Relaxed point defects in ThNi2Ir3 (P6/mmm)

Each is one defect in a periodic cell, named by the atoms that it adds and removes. Nearby atoms may have rearranged, and its site needn't be the most stable one. Unless it was free, the lattice is the bulk crystal's, which may come from another functional.

One Th vacancy (Ir24Ni16Th7), relaxed in r2SCAN:
47
Lattice="-2.6236 4.5443 8.0565 2.6236 -4.5443 8.0565 10.4946 0 0" pbc="T T T"
Th 5.247 0 0
Ir 2.627 0.003 2.049
Ir 7.867 -0.003 2.049
Th 0 0 3.925
Ni 2.637 -1.507 4.028
Th 5.247 0 4.028
Ni 7.858 1.507 4.028
Ni 7.86 -1.521 4.075
Ni 2.634 1.521 4.075
Ir 1.3 -2.252 6.011
Ir 3.94 -2.27 6.008
Ir -1.3 2.252 6.011
Ir 6.555 2.27 6.008
Ir 6.546 -2.28 6.08
Ir 9.187 -2.278 6.084
Ir 2.627 -0.007 6.084
Ir 7.868 0.007 6.084
Ir 1.307 2.278 6.084
Ir 3.948 2.28 6.08
Ni 5.103 -3.113 8.057
Ni 10.636 -3.115 8.057
Ni 2.628 -1.68 8.057
Ni 7.865 -1.518 8.057
Th 0 0 8.057
Th 5.247 0 8.057
Ni 2.63 1.518 8.057
Ni 7.867 1.68 8.057
Ni -0.141 3.115 8.057
Ni 5.391 3.113 8.057
Ir 6.546 -2.28 10.033
Ir 9.187 -2.278 10.029
Ir 2.627 -0.007 10.029
Ir 7.868 0.007 10.029
Ir 1.307 2.278 10.029
Ir 3.948 2.28 10.033
Ir 1.3 -2.252 10.102
Ir 3.94 -2.27 10.105
Ir -1.3 2.252 10.102
Ir 6.555 2.27 10.105
Ni 7.86 -1.521 12.038
Ni 2.634 1.521 12.038
Ni 2.637 -1.507 12.085
Th 5.247 0 12.085
Ni 7.858 1.507 12.085
Th 0 0 12.188
Ir 2.627 0.003 14.064
Ir 7.867 -0.003 14.064

One Ni vacancy (Ir24Ni15Th8), relaxed in r2SCAN:
47
Lattice="-2.6236 4.5443 8.0565 2.6236 -4.5443 8.0565 10.4946 0 0" pbc="T T T"
Ir 2.623 0 1.998
Ir 7.871 0 2.004
Ni 2.62 -1.517 4.02
Ni 7.871 -1.515 4.028
Th 5.259 0.006 4.017
Th 10.483 -0.007 4.028
Ni 2.595 1.498 4.028
Ni 7.901 1.532 4.015
Ir 1.332 -2.261 6.047
Ir 3.921 -2.261 6.032
Ir 6.556 -2.271 6.042
Ir 2.626 -0.018 6.032
Ir 7.869 0.002 6.034
Ir 3.935 2.269 6.042
Ir 6.56 2.269 6.034
Ir 9.183 -2.272 6.052
Ir -1.312 2.272 6.057
Ir 1.311 2.271 6.058
Th 2.622 -4.465 8.057
Th 7.875 -4.542 8.057
Ni 5.224 -3.015 8.057
Ni 10.516 -3.017 8.057
Ni 7.865 -1.499 8.057
Th 0.067 -0.041 8.057
Th 5.175 -0.042 8.057
Ni 2.625 1.488 8.057
Ni 7.863 1.51 8.057
Ni -0.003 3.028 8.057
Ni 5.258 3.016 8.057
Ir 1.332 -2.261 10.066
Ir 3.921 -2.261 10.081
Ir 6.556 -2.271 10.071
Ir 9.183 -2.272 10.061
Ir 2.626 -0.018 10.081
Ir 7.869 0.002 10.08
Ir -1.312 2.272 10.056
Ir 1.311 2.271 10.055
Ir 3.935 2.269 10.071
Ir 6.56 2.269 10.08
Ni 2.62 -1.517 12.093
Ni 7.871 -1.515 12.085
Th 5.259 0.006 12.097
Th 10.483 -0.007 12.085
Ni 2.595 1.498 12.085
Ni 7.901 1.532 12.099
Ir 2.623 0 14.115
Ir 7.871 0 14.109

One Ir vacancy (Ir23Ni16Th8), relaxed in r2SCAN:
47
Lattice="-2.6236 4.5443 8.0565 2.6236 -4.5443 8.0565 10.4946 0 0" pbc="T T T"
Ir 7.871 0 2.014
Ni 2.635 -1.516 3.992
Ni 7.859 -1.509 4.032
Th 0 0.004 4.023
Th 5.247 -0.004 4.023
Ni 2.612 1.516 3.992
Ni 7.882 1.509 4.032
Ir 1.311 -2.266 6.032
Ir 3.935 -2.272 6.042
Ir 9.183 -2.272 6.042
Ir 2.624 0 5.997
Ir 1.312 2.272 6.042
Ir 3.936 2.266 6.032
Ir 6.559 2.272 6.042
Ir 6.56 -2.279 6.053
Ir 7.871 0 6.054
Ir -1.312 2.279 6.053
Ni 2.626 -1.494 8.045
Th 5.251 0.022 8.035
Th 10.491 -0.022 8.035
Ni 2.621 1.494 8.045
Th 2.624 -4.54 8.061
Ni 5.236 -3.029 8.093
Ni 10.506 -3.035 8.052
Ni 7.869 -1.519 8.056
Ni 7.873 1.519 8.056
Ni 0.012 3.029 8.093
Ni 5.236 3.035 8.052
Th 2.624 4.54 8.061
Ir 1.321 -2.281 10.071
Ir 3.966 -2.26 10.071
Ir 6.524 -2.267 10.071
Ir 9.173 -2.289 10.071
Ir 2.624 0 10.071
Ir 7.871 0 10.071
Ir -1.276 2.267 10.071
Ir 1.281 2.26 10.071
Ir 3.927 2.281 10.071
Ir 6.569 2.289 10.071
Ni 2.626 -1.494 12.097
Ni 7.869 -1.519 12.085
Th 5.251 0.022 12.106
Th 10.491 -0.022 12.106
Ni 2.621 1.494 12.097
Ni 7.873 1.519 12.085
Ir 2.624 0 14.144
Ir 7.871 0 14.088
